Relaxed surfaces of N3Ti4Zn2 (P-3m1)

Miller indices refer to the conventional cell with roughly a = 3.0 Å, c = 13.3 Å. A slab's termination, or an adsorbate's site, needn't be the most stable one. Unless it was free, the lattice is the bulk crystal's, which may come from another functional.

A (0001) slab (N3Ti4Zn2), relaxed in r2SCAN:
9
Lattice="2.9735 0 0 -1.4867 2.5751 0 0 0 26.299" pbc="T T F"
Zn 1.487 0.858 7.42
Ti 0 0 9.541
N 0 1.717 10.677
Ti 1.487 0.858 11.898
N 0 0 13.149
Ti 0 1.717 14.401
N 1.487 0.858 15.622
Ti 0 0 16.758
Zn 0 1.717 18.879
